Relaxed surfaces of SnY5S4 (I4/m)

Miller indices refer to the conventional cell with roughly a = 8.8 Å, c = 5.7 Å. A slab's termination, or an adsorbate's site, needn't be the most stable one. Unless it was free, the lattice is the bulk crystal's, which may come from another functional.

A (001) slab (16 S, 4 Sn and 20 Y atoms), relaxed in r2SCAN+rVV10:
40
Lattice="8.9519 0 0 0 8.9519 0 0 0 23.8289" pbc="T T F"
Sn 0 0 7.066
S 3.599 1.803 7.666
S 7.149 3.599 7.666
S 1.803 5.353 7.666
S 5.353 7.149 7.666
Y 4.476 4.476 7.776
Y 6.223 0.926 7.863
Y 0.926 2.729 7.863
Y 8.025 6.223 7.863
Y 2.729 8.025 7.863
Y 0 0 10.301
S 6.262 0.925 10.519
Y 3.531 1.69 10.548
S 0.925 2.69 10.519
Y 7.262 3.531 10.548
Y 1.69 5.421 10.548
S 8.027 6.262 10.519
Y 5.421 7.262 10.548
S 2.69 8.027 10.519
Sn 4.476 4.476 10.605
Sn 0 0 13.224
Y 6.166 0.945 13.281
S 3.551 1.786 13.309
Y 0.945 2.786 13.281
S 7.166 3.551 13.309
S 1.786 5.401 13.309
Y 8.007 6.166 13.281
S 5.401 7.166 13.309
Y 2.786 8.007 13.281
Y 4.476 4.476 13.528
Y 3.549 1.747 15.966
Y 7.205 3.549 15.966
Y 1.747 5.402 15.966
Y 5.402 7.205 15.966
Y 0 0 16.053
S 6.279 0.877 16.163
S 0.877 2.673 16.163
S 8.075 6.279 16.163
S 2.673 8.075 16.163
Sn 4.476 4.476 16.763

A (310) slab (16 S, 4 Sn and 20 Y atoms), relaxed in r2SCAN+rVV10:
40
Lattice="5.6859 0 0 2.843 14.1542 0 0 0 23.9919" pbc="T T F"
Sn 2.843 5.641 7.181
S 5.686 8.613 7.697
S 2.843 11.339 7.702
S 5.686 14.119 7.653
Y 5.686 0.004 7.79
S 5.686 2.776 7.812
Y 5.686 5.642 7.894
Y 2.843 8.551 7.898
Y 2.843 2.751 8.006
Y 5.686 11.35 8.028
Y 2.843 5.662 10.539
Y 5.686 8.487 10.464
Y 5.686 2.936 10.645
S 5.686 5.684 10.582
S 2.843 8.449 10.557
Y 2.843 11.198 10.62
S 5.686 11.308 10.64
Sn 2.843 14.145 10.606
Y 2.843 0.008 10.668
S 2.843 2.859 10.682
S 2.843 5.634 13.31
Y 5.686 5.556 13.347
Y 2.843 8.485 13.324
S 2.843 0.043 13.435
S 5.686 2.808 13.41
Sn 5.686 8.501 13.386
S 2.843 11.339 13.352
Y 5.686 11.448 13.372
Y 5.686 0.006 13.528
Y 2.843 2.831 13.453
Y 2.843 5.742 15.986
Y 2.843 11.297 15.964
Y 5.686 2.85 16.098
Y 5.686 14.096 16.094
S 5.686 5.716 16.18
Y 5.686 8.489 16.202
S 2.843 8.528 16.339
S 5.686 11.308 16.29
S 2.843 14.034 16.295
Sn 2.843 2.851 16.811
